Relaxed crystal structures

Zr4C3 (C2/m), relaxed in r2SCAN:
{"group": "C2/m", "cell": {"a": 11.042, "b": 3.351, "c": 5.769, "beta": 100.22}, "sites": [["Zr", "4i", 0.3749, 0, 0.1133], ["Zr", "4i", 0.134, 0, 0.3657], ["C", "2a", 0, 0, 0], ["C", "4i", 0.2518, 0, 0.7469]]}

Zr4InC3 (P63/mmc), relaxed in r2SCAN:
{"group": "P6_3/mmc", "cell": {"a": 3.361, "c": 25.765}, "sites": [["Zr", "4e", 0, 0, 0.1522], ["Zr", "4f", "1/3", "2/3", 0.0505], ["In", "2c", "1/3", "2/3", 0.25], ["C", "2a", 0, 0, 0], ["C", "4f", "1/3", "2/3", 0.608]]}
